Relaxed crystal structures

AgTiF6 (P-1), relaxed in PBE:
{"group": "P-1", "cell": {"a": 5.353, "b": 5.629, "c": 5.859, "alpha": 94.99, "beta": 116.98, "gamma": 118.78}, "sites": [["Ag", "1a", 0, 0, 0], ["Ti", "1g", 0, 0.5, 0.5], ["F", "2i", 0.0968, 0.3665, 0.2589], ["F", "2i", 0.1093, 0.2961, 0.707], ["F", "2i", 0.4724, 0.8416, 0.7319]]}

AgPdF6 (P-1), relaxed in PBE:
{"group": "P-1", "cell": {"a": 5.175, "b": 5.405, "c": 5.781, "alpha": 94.24, "beta": 115.22, "gamma": 120.43}, "sites": [["Ag", "1a", 0, 0, 0], ["Pd", "1g", 0, 0.5, 0.5], ["F", "2i", 0.1414, 0.4103, 0.261], ["F", "2i", 0.1522, 0.2953, 0.7222], ["F", "2i", 0.4743, 0.8871, 0.7349]]}

Cs2AgF4 (Cmce), relaxed in PBE:
{"group": "Cmce", "cell": {"a": 14.439, "b": 6.635, "c": 6.635}, "sites": [["Ag", "4a", 0, 0, 0], ["Cs", "8d", 0.3582, 0, 0], ["F", "8d", 0.1497, 0, 0], ["F", "8f", 0, 0.2269, 0.2269]]}

AgMnF6 (P-1), relaxed in PBE:
{"group": "P-1", "cell": {"a": 5.319, "b": 5.132, "c": 9.883, "alpha": 102.64, "beta": 90.9, "gamma": 120.48}, "sites": [["Ag", "1a", 0, 0, 0], ["Ag", "1f", 0.5, 0, 0.5], ["Mn", "2i", 0.711, 0.5179, 0.2495], ["F", "2i", 0.0235, 0.8585, 0.3578], ["F", "2i", 0.4606, 0.589, 0.3587], ["F", "2i", 0.7402, 0.29, 0.3633], ["F", "2i", 0.3766, 0.1478, 0.1451], ["F", "2i", 0.932, 0.4292, 0.1379], ["F", "2i", 0.683, 0.7399, 0.1356]]}

AgMnF4 (P21/c), relaxed in PBE:
{"group": "P2_1/c", "cell": {"a": 6.045, "b": 5.165, "c": 5.853, "beta": 105.23}, "sites": [["Mn", "2a", 0, 0, 0], ["Ag", "2d", 0.5, 0, 0.5], ["F", "4e", 0.8966, 0.2494, 0.1825], ["F", "4e", 0.2949, 0.1342, 0.0986]]}

AgMnF4 (R-3), relaxed in PBE:
{"group": "R-3", "cell": {"a": 11.769, "c": 7.002}, "sites": [["Ag", "9e", 0.5, 0, 0], ["Mn", "9d", 0.5, 0, 0.5], ["F", "18f", 0.8559, 0.7993, 0.3251], ["F", "18f", 0.7323, 0.9604, 0.0306]]}

AgMnF4 (P-1), relaxed in PBE:
{"group": "P-1", "cell": {"a": 7.297, "b": 7.197, "c": 7.105, "alpha": 108.5, "beta": 110.23, "gamma": 110.96}, "sites": [["Ag", "1h", 0.5, 0.5, 0.5], ["Ag", "1g", 0, 0.5, 0.5], ["Ag", "1f", 0.5, 0, 0.5], ["Mn", "1d", 0.5, 0, 0], ["Mn", "1c", 0, 0.5, 0], ["Mn", "1b", 0, 0, 0.5], ["F", "2i", 0.1737, 0.2631, 0.5057], ["F", "2i", 0.5099, 0.1911, 0.2533], ["F", "2i", 0.2676, 0.5678, 0.2328], ["F", "2i", 0.8271, 0.3087, 0.0793], ["F", "2i", 0.063, 0.8268, 0.2976], ["F", "2i", 0.3107, 0.0558, 0.7989]]}

AgMnF4 (P-1), relaxed in PBE:
{"group": "P-1", "cell": {"a": 7.046, "b": 7.105, "c": 7.297, "alpha": 110.24, "beta": 108.75, "gamma": 109.04}, "sites": [["Ag", "1h", 0.5, 0.5, 0.5], ["Ag", "1a", 0, 0, 0], ["Ag", "1e", 0.5, 0.5, 0], ["Mn", "1d", 0.5, 0, 0], ["Mn", "1c", 0, 0.5, 0], ["Mn", "1b", 0, 0, 0.5], ["F", "2i", 0.2631, 0.2574, 0.5894], ["F", "2i", 0.4322, 0.165, 0.1998], ["F", "2i", 0.1911, 0.4378, 0.1811], ["F", "2i", 0.6913, 0.2706, 0.0184], ["F", "2i", 0.0559, 0.7569, 0.2451], ["F", "2i", 0.1732, -0.0291, 0.7363]]}

CrTiF5 (C2/m), relaxed in PBE:
{"group": "C2/m", "cell": {"a": 7.343, "b": 7.834, "c": 3.953, "beta": 112.79}, "sites": [["Cr", "2a", 0, 0, 0], ["Ti", "2b", 0, 0.5, 0], ["F", "2d", 0, 0.5, 0.5], ["F", "4g", 0, 0.25, 0], ["F", "4i", 0.2058, 0, 0.7899]]}
